Relaxed structures from a DFT study of SiH4 adsorbed on α-quartz SiO2(10-10) with 7.6 vicinal silanols per nm²

They can include metastable forms and reference structures, such as a clean host or a free molecule. Learned potentials proposed many of the starting structures, and made any amorphous part.

A slab (H24O70Si31), relaxed in r2SCAN+rVV10 with the first 50 atoms held:
125
Lattice="11.1211 0 0 0.9374 11.7659 0 0 0 26" pbc="T T F"
O 2.27 1.44 5
O 9.13 3.794 5
O 4.869 6.147 5
O 11.729 8.5 5
O 7.468 10.853 5
H 1.326 1.627 5.058
H 8.186 3.98 5.058
H 3.925 6.333 5.058
H 10.785 8.686 5.058
H 6.524 11.04 5.058
H 9.507 0.821 5.15
H 5.245 3.174 5.15
H 0.985 5.527 5.15
H 7.845 7.88 5.15
H 3.584 10.234 5.15
O 10.154 1.363 5.607
O 5.894 3.716 5.607
O 1.633 6.069 5.607
O 8.493 8.422 5.607
O 4.232 10.776 5.607
Si 2.844 0.477 6.166
Si 9.704 2.83 6.166
Si 5.443 5.183 6.166
Si 1.182 7.536 6.166
Si 8.042 9.889 6.166
O 4.239 1.069 6.729
O 11.099 3.422 6.729
O 6.838 5.776 6.729
O 2.577 8.129 6.729
O 9.437 10.482 6.729
O 1.736 0.404 7.335
O 8.596 2.757 7.335
O 4.335 5.111 7.335
O 11.195 7.464 7.335
O 6.935 9.817 7.335
O 6.589 1.14 7.897
O 2.328 3.493 7.897
O 9.188 5.846 7.897
O 4.928 8.199 7.897
O 11.788 10.553 7.897
Si 5.005 1.33 8.123
Si 0.744 3.684 8.123
Si 7.604 6.037 8.123
Si 3.343 8.39 8.123
Si 10.203 10.743 8.123
Si 8.002 1.723 8.425
Si 3.741 4.076 8.425
Si 10.601 6.429 8.425
Si 6.34 8.782 8.425
Si 2.079 11.135 8.425
O 9.005 0.482 8.651
O 4.744 2.835 8.652
O 0.483 5.189 8.652
O 7.344 7.542 8.652
O 3.083 9.895 8.652
O 4.45 0.283 9.219
O 11.309 2.636 9.217
O 7.047 4.99 9.218
O 2.785 7.342 9.217
O 9.649 9.696 9.221
O 0.943 0.155 9.817
O 7.8 2.509 9.817
O 3.54 4.861 9.817
O 10.401 7.215 9.817
O 6.142 9.567 9.817
Si 0.598 1.623 10.4
Si 7.457 3.976 10.402
Si 3.196 6.329 10.401
Si 10.062 8.682 10.404
Si 5.802 11.036 10.402
O 1.914 2.196 11.149
O 8.776 4.548 11.147
O 4.515 6.905 11.142
O 11.385 9.255 11.144
O 7.125 11.607 11.142
O 10.451 1.495 11.391
O 6.193 3.852 11.397
O 1.934 6.203 11.399
O 8.804 8.559 11.406
O 4.541 10.911 11.4
O 4.269 2.295 12.388
O 11.13 4.646 12.386
O 6.871 6.995 12.374
O 2.615 9.354 12.388
O 9.471 11.713 12.401
Si 6.945 0.196 12.523
Si 2.683 2.547 12.525
Si 9.544 4.899 12.523
Si 5.286 7.253 12.517
Si 1.028 9.609 12.521
Si 9.992 0.613 12.67
Si 5.722 2.966 12.671
Si 1.462 5.317 12.672
Si 8.322 7.667 12.673
Si 4.069 10.023 12.672
O 6.76 1.752 12.889
O 2.499 4.103 12.896
O 9.358 6.452 12.899
O 5.106 8.808 12.892
O 11.968 11.166 12.888
O 2.131 1.596 13.734
O 8.995 3.942 13.732
O 4.733 6.302 13.727
O 11.594 8.661 13.731
O 7.315 11.01 13.727
H 2.83 0.028 14.018
O 10.149 1.517 14.002
H 1.196 1.655 13.99
H 9.709 2.394 14.009
O 5.856 3.856 14.011
H 8.063 3.998 13.994
H 5.426 4.736 14.017
O 1.588 6.209 14.011
H 3.802 6.367 13.99
H 1.156 7.088 14.016
O 8.432 8.552 14.017
H 10.671 8.751 14.015
H 8.007 9.433 14.021
O 4.201 10.915 14.011
H 6.379 11.075 13.979
H 9.955 10.836 15.248
H 7.779 1.106 15.711
Si 9.427 11.721 16.314
H 8.479 10.943 17.147
H 9.612 0.435 17.151

A slab (H24O70Si31), relaxed in r2SCAN+rVV10 with the first 50 atoms held:
125
Lattice="11.1211 0 0 0.9374 11.7659 0 0 0 26" pbc="T T F"
O 2.27 1.44 5
O 9.13 3.794 5
O 4.869 6.147 5
O 11.729 8.5 5
O 7.468 10.853 5
H 1.326 1.627 5.058
H 8.186 3.98 5.058
H 3.925 6.333 5.058
H 10.785 8.686 5.058
H 6.524 11.04 5.058
H 9.507 0.821 5.15
H 5.245 3.174 5.15
H 0.985 5.527 5.15
H 7.845 7.88 5.15
H 3.584 10.234 5.15
O 10.154 1.363 5.607
O 5.894 3.716 5.607
O 1.633 6.069 5.607
O 8.493 8.422 5.607
O 4.232 10.776 5.607
Si 2.844 0.477 6.166
Si 9.704 2.83 6.166
Si 5.443 5.183 6.166
Si 1.182 7.536 6.166
Si 8.042 9.889 6.166
O 4.239 1.069 6.729
O 11.099 3.422 6.729
O 6.838 5.776 6.729
O 2.577 8.129 6.729
O 9.437 10.482 6.729
O 1.736 0.404 7.335
O 8.596 2.757 7.335
O 4.335 5.111 7.335
O 11.195 7.464 7.335
O 6.935 9.817 7.335
O 6.589 1.14 7.897
O 2.328 3.493 7.897
O 9.188 5.846 7.897
O 4.928 8.199 7.897
O 11.788 10.553 7.897
Si 5.005 1.33 8.123
Si 0.744 3.684 8.123
Si 7.604 6.037 8.123
Si 3.343 8.39 8.123
Si 10.203 10.743 8.123
Si 8.002 1.723 8.425
Si 3.741 4.076 8.425
Si 10.601 6.429 8.425
Si 6.34 8.782 8.425
Si 2.079 11.135 8.425
O 9.005 0.482 8.652
O 4.744 2.836 8.651
O 0.483 5.189 8.652
O 7.343 7.542 8.652
O 3.082 9.895 8.652
O 4.448 0.283 9.218
O 11.309 2.637 9.219
O 7.05 4.99 9.22
O 2.787 7.343 9.218
O 9.649 9.696 9.218
O 0.942 0.155 9.817
O 7.799 2.506 9.817
O 3.541 4.862 9.817
O 10.4 7.215 9.817
O 6.139 9.567 9.817
Si 0.601 1.623 10.402
Si 7.461 3.975 10.403
Si 3.199 6.329 10.402
Si 10.059 8.683 10.402
Si 5.797 11.035 10.402
O 1.922 2.196 11.143
O 8.787 4.54 11.142
O 4.519 6.902 11.145
O 7.116 11.608 11.145
O 11.377 9.253 11.15
O 10.461 1.497 11.4
O 6.203 3.852 11.405
O 1.937 6.204 11.4
O 8.79 8.567 11.392
O 4.535 10.908 11.399
O 4.276 2.291 12.384
O 11.138 4.642 12.39
O 6.873 6.999 12.382
O 2.611 9.353 12.391
O 9.472 11.703 12.383
Si 6.948 0.192 12.521
Si 2.69 2.547 12.519
Si 9.552 4.902 12.516
Si 5.286 7.253 12.521
Si 1.024 9.606 12.526
Si 9.986 0.61 12.672
Si 5.728 2.962 12.674
Si 1.469 5.316 12.673
Si 8.325 7.671 12.659
Si 4.065 10.022 12.673
O 6.765 1.746 12.895
O 2.509 4.103 12.891
O 9.374 6.464 12.862
O 5.103 8.808 12.894
O 11.961 11.162 12.897
O 2.135 1.596 13.728
O 8.993 3.964 13.734
O 4.733 6.301 13.73
O 11.594 8.654 13.736
O 7.334 11.003 13.729
H 2.83 0.028 14.017
O 10.109 1.503 14.011
H 1.204 1.661 13.991
H 9.677 2.381 14.016
O 5.853 3.848 14.017
H 8.062 4.041 13.999
H 5.43 4.731 14.024
O 1.599 6.206 14.013
H 3.801 6.362 13.99
H 1.165 7.084 14.023
O 8.46 8.559 14.004
H 10.661 8.711 13.996
H 8.027 9.439 14.013
O 4.198 10.914 14.012
H 6.402 11.066 13.991
H 7.508 6.056 15.315
H 9.834 6.532 15.817
Si 8.479 6.371 16.392
H 8.063 7.613 17.081
H 8.491 5.246 17.359

A slab (H24O70Si31), relaxed in r2SCAN+rVV10 with the first 50 atoms held:
125
Lattice="11.1211 0 0 0.9374 11.7659 0 0 0 26" pbc="T T F"
O 2.27 1.44 5
O 9.13 3.794 5
O 4.869 6.147 5
O 11.729 8.5 5
O 7.468 10.853 5
H 1.326 1.627 5.058
H 8.186 3.98 5.058
H 3.925 6.333 5.058
H 10.785 8.686 5.058
H 6.524 11.04 5.058
H 9.507 0.821 5.15
H 5.245 3.174 5.15
H 0.985 5.527 5.15
H 7.845 7.88 5.15
H 3.584 10.234 5.15
O 10.154 1.363 5.607
O 5.894 3.716 5.607
O 1.633 6.069 5.607
O 8.493 8.422 5.607
O 4.232 10.776 5.607
Si 2.844 0.477 6.166
Si 9.704 2.83 6.166
Si 5.443 5.183 6.166
Si 1.182 7.536 6.166
Si 8.042 9.889 6.166
O 4.239 1.069 6.729
O 11.099 3.422 6.729
O 6.838 5.776 6.729
O 2.577 8.129 6.729
O 9.437 10.482 6.729
O 1.736 0.404 7.335
O 8.596 2.757 7.335
O 4.335 5.111 7.335
O 11.195 7.464 7.335
O 6.935 9.817 7.335
O 6.589 1.14 7.897
O 2.328 3.493 7.897
O 9.188 5.846 7.897
O 4.928 8.199 7.897
O 11.788 10.553 7.897
Si 5.005 1.33 8.123
Si 0.744 3.684 8.123
Si 7.604 6.037 8.123
Si 3.343 8.39 8.123
Si 10.203 10.743 8.123
Si 8.002 1.723 8.425
Si 3.741 4.076 8.425
Si 10.601 6.429 8.425
Si 6.34 8.782 8.425
Si 2.079 11.135 8.425
O 9.004 0.482 8.652
O 4.744 2.835 8.652
O 0.484 5.189 8.651
O 7.344 7.542 8.652
O 3.082 9.895 8.652
O 4.448 0.282 9.217
O 11.308 2.637 9.218
O 7.045 4.989 9.217
O 2.788 7.343 9.22
O 9.649 9.695 9.219
O 0.94 0.155 9.817
O 7.801 2.508 9.817
O 3.541 4.862 9.817
O 10.402 7.214 9.817
O 6.142 9.568 9.817
Si 0.597 1.623 10.402
Si 7.456 3.976 10.401
Si 3.201 6.329 10.404
Si 10.063 8.682 10.402
Si 5.796 11.035 10.401
O 1.915 2.194 11.148
O 8.776 4.552 11.143
O 4.524 6.902 11.144
O 11.386 9.254 11.142
O 7.112 11.609 11.149
O 10.453 1.498 11.397
O 6.195 3.849 11.398
O 1.943 6.205 11.406
O 8.802 8.558 11.4
O 4.528 10.907 11.391
O 4.269 2.293 12.387
O 11.132 4.643 12.374
O 6.875 7.001 12.388
O 2.61 9.36 12.402
O 9.467 11.707 12.389
Si 6.943 0.195 12.525
Si 2.683 2.546 12.524
Si 9.547 4.9 12.517
Si 5.289 7.256 12.521
Si 1.022 9.609 12.524
Si 9.983 0.613 12.671
Si 5.722 2.964 12.672
Si 1.461 5.314 12.673
Si 8.329 7.67 12.672
Si 4.068 10.025 12.67
O 6.76 1.75 12.896
O 2.497 4.099 12.899
O 9.366 6.455 12.892
O 5.107 8.812 12.889
O 11.958 11.165 12.89
O 2.134 1.59 13.733
O 8.993 3.949 13.727
O 4.733 6.307 13.732
O 11.574 8.657 13.727
O 7.329 11.008 13.734
H 2.849 0.042 14.008
O 10.116 1.503 14.011
H 1.202 1.645 13.995
H 9.686 2.383 14.017
O 5.851 3.857 14.011
H 8.062 4.014 13.99
H 5.417 4.735 14.017
O 1.572 6.2 14.017
H 3.81 6.397 14.015
H 1.146 7.081 14.019
O 8.462 8.562 14.011
H 10.639 8.723 13.979
H 8.028 9.441 14.018
O 4.226 10.931 14.002
H 6.394 11.068 13.99
H 3.101 8.486 15.25
H 1.859 10.521 15.708
Si 2.588 9.383 16.313
H 3.724 9.881 17.122
H 1.662 8.611 17.176
